Relaxed structures: ScHf3Ir12

One point defect at a time was put into ScHf3Ir12: Ir vacancy (site 3 of 5); H interstitial; He interstitial. The perfect cell has 32 atoms. Its lattice was held, and the atoms relaxed.

A neutral Ir vacancy (site 3 of 5) in ScHf3Ir12 (P4/mmm), 32-atom cell, relaxed in r2SCAN:
{"group": "I4mm", "cell": {"a": 5.569, "c": 31.469}, "sites": [["Hf", "4b", 0, 0.5, 0.1248], ["Hf", "4b", 0, 0.5, 0.2503], ["Hf", "4b", 0, 0.5, 0.3755], ["Ir", "2a", 0, 0, 0.2497], ["Ir", "2a", 0, 0, 0.3751], ["Ir", "2a", 0, 0, 0.5019], ["Ir", "2a", 0, 0, 0.6243], ["Ir", "2a", 0, 0, 0.7488], ["Ir", "2a", 0, 0, 0.8755], ["Ir", "2a", 0, 0, 0.9997], ["Ir", "8c", 0.2437, 0.2437, 0.0628], ["Ir", "8c", 0.2459, 0.2459, 0.187], ["Ir", "8c", 0.2489, 0.2489, 0.4379], ["Ir", "8c", 0.2495, 0.2495, 0.8124], ["Sc", "4b", 0, 0.5, 0.4996]]}

A neutral Ir vacancy (site 3 of 5) in ScHf3Ir12 (P4/mmm), 32-atom cell, relaxed in PBEsol:
{"group": "I4mm", "cell": {"a": 5.543, "c": 31.3}, "sites": [["Hf", "4b", 0, 0.5, 0.1246], ["Hf", "4b", 0, 0.5, 0.2501], ["Hf", "4b", 0, 0.5, 0.3756], ["Ir", "2a", 0, 0, 0.2498], ["Ir", "2a", 0, 0, 0.3751], ["Ir", "2a", 0, 0, 0.5016], ["Ir", "2a", 0, 0, 0.6243], ["Ir", "2a", 0, 0, 0.749], ["Ir", "2a", 0, 0, 0.8755], ["Ir", "2a", 0, 0, 0.9996], ["Ir", "8c", 0.2442, 0.2442, 0.0626], ["Ir", "8c", 0.2462, 0.2462, 0.187], ["Ir", "8c", 0.249, 0.249, 0.4381], ["Ir", "8c", 0.2496, 0.2496, 0.8124], ["Sc", "4b", 0, 0.5, 0.4998]]}

A neutral H interstitial in ScHf3Ir12 (P4/mmm), 32-atom cell, relaxed in r2SCAN:
{"group": "Fmmm", "cell": {"a": 7.876, "b": 7.876, "c": 31.469}, "sites": [["H", "4a", 0, 0, 0], ["Hf", "8d", 0.25, 0, 0.25], ["Hf", "16n", 0.2497, 0, 0.3752], ["Ir", "8c", 0, 0.25, 0.25], ["Ir", "8h", 0, 0.2493, 0], ["Ir", "8i", 0, 0, 0.0628], ["Ir", "8i", 0, 0, 0.1875], ["Ir", "8i", 0, 0, 0.3125], ["Ir", "8i", 0, 0, 0.4374], ["Ir", "16j", 0.25, 0.25, 0.0626], ["Ir", "16j", 0.25, 0.25, 0.1875], ["Ir", "16m", 0, 0.2495, 0.1249], ["Sc", "8g", 0.2393, 0, 0.5]]}

A neutral H interstitial in ScHf3Ir12 (P4/mmm), 32-atom cell, relaxed in PBEsol:
{"group": "Fmmm", "cell": {"a": 7.838, "b": 7.838, "c": 31.3}, "sites": [["H", "4a", 0, 0, 0], ["Hf", "8d", 0.25, 0, 0.25], ["Hf", "16n", 0.2497, 0, 0.3753], ["Ir", "8c", 0, 0.25, 0.25], ["Ir", "8h", 0, 0.2499, 0], ["Ir", "8i", 0, 0, 0.0628], ["Ir", "8i", 0, 0, 0.1875], ["Ir", "8i", 0, 0, 0.3126], ["Ir", "8i", 0, 0, 0.4375], ["Ir", "16j", 0.25, 0.25, 0.0625], ["Ir", "16j", 0.25, 0.25, 0.1874], ["Ir", "16m", 0, 0.2496, 0.1248], ["Sc", "8g", 0.2401, 0, 0.5]]}

A neutral He interstitial in ScHf3Ir12 (P4/mmm), 32-atom cell, relaxed in r2SCAN:
33
Lattice="-3.9379 3.9379 0 -3.9379 -3.9379 0 0 -3.9379 15.7347" pbc="T T T"
Ir -2.029 -1.848 0
He -5.97 -0.003 0
Sc -3.943 0 0
Sc -0.115 0 0
Ir -2.028 1.847 0
Ir -3.998 -1.969 1.982
Ir -2.028 0 1.99
Ir -3.997 1.969 1.982
Ir -5.966 0.001 2.093
Ir -5.966 -1.975 3.944
Ir -2.028 -1.963 3.944
Hf -4.007 -3.938 3.958
Hf -3.988 0 3.958
Ir -3.997 -1.969 5.91
Ir -5.966 0 5.916
Ir -2.028 0 5.912
Ir -3.997 1.969 5.91
Hf -3.997 -3.938 7.867
Ir -5.966 -1.969 7.867
Ir -2.028 -1.969 7.867
Hf -3.997 0 7.867
Ir -3.997 -5.907 9.825
Ir -5.966 -3.938 9.819
Ir -2.028 -3.938 9.822
Ir -3.997 -1.969 9.825
Hf -3.988 -3.938 11.777
Ir -5.966 -1.963 11.791
Ir -2.029 -1.975 11.791
Hf -4.007 0 11.777
Ir -5.966 -3.937 13.642
Ir -2.028 -3.938 13.744
Ir -3.998 -5.907 13.752
Ir -3.997 -1.969 13.752

A neutral He interstitial in ScHf3Ir12 (P4/mmm), 32-atom cell, relaxed in PBEsol:
33
Lattice="-3.9192 3.9192 0 -3.9192 -3.9192 0 0 -3.9192 15.6501" pbc="T T T"
Ir -2.019 -1.847 0
He -5.942 -0.005 0
Sc -3.929 0 0
Sc -0.11 0 0
Ir -2.019 1.846 0
Ir -3.979 -1.959 1.966
Ir -2.019 0 1.974
Ir -3.978 1.96 1.966
Ir -5.938 0.001 2.07
Hf -3.988 -3.919 3.932
Ir -5.938 -1.964 3.92
Ir -2.019 -1.955 3.92
Hf -3.969 0 3.932
Ir -3.978 -1.959 5.876
Ir -5.938 0 5.881
Ir -2.019 0 5.878
Ir -3.978 1.96 5.876
Hf -3.978 -3.919 7.825
Ir -5.938 -1.959 7.825
Ir -2.019 -1.959 7.825
Hf -3.978 0 7.825
Ir -3.978 -5.879 9.774
Ir -5.938 -3.919 9.769
Ir -2.019 -3.919 9.772
Ir -3.978 -1.959 9.774
Hf -3.969 -3.919 11.718
Ir -5.938 -1.955 11.73
Ir -2.019 -1.964 11.73
Hf -3.988 0 11.718
Ir -5.938 -3.918 13.58
Ir -3.979 -5.879 13.684
Ir -2.019 -3.919 13.676
Ir -3.978 -1.96 13.684
